Crystal record: Cs2Cd3N2Se (P6/mmm)

This crystal was modelled from Cs2Zn3N2S (P6/mmm; itself a randomly generated crystal) by replacing S by Se, then replacing Zn by Cd.

Structure relaxed by PBE in the program Quantum ESPRESSO. Relaxed separately: the machine-learned potential MACE-MPA-0.

Computing times, on virtual CPUs of a shared server
Method | k-points | One run
PBE (Quantum ESPRESSO) | 7×7×5 | 2.4 min on 6 CPUs
MS2 (VASP) | 7×7×5 | not given
MACE-MPA-0 | n/a | under 1 s on 1 CPU
One run is the wall time to compute the 8-atom cell from scratch, at fixed geometry with those k-points, plus any analysis of its bands, orbitals and charges, which differs between methods.

A machine-learned potential finds that this structure, once disturbed, distorts and gains at least 145 meV per atom.

Hexagonal, P6/mmm (No. 191), with a = 6.970 Å, c = 7.068 Å
N 2c (1/3, 2/3, 0)
Se 1b (0, 0, 1/2)
Cd 3f (0, 1/2, 0)
Cs 2d (1/3, 2/3, 1/2)

Formation energy (eV/atom): PBE gives 0.134, MACE-MPA-0 gives 0.132
Volume per atom (Å³): PBE gives 37.17, MACE-MPA-0 gives 36.03
Bulk modulus (GPa): MACE-MPA-0 gives 28

It has no band gap in PBE.

At 0 K, MACE-MPA-0 finds it unstable, with imaginary vibration at the zone centre (down to 193i cm⁻¹). In PBE it is unstable against its elements.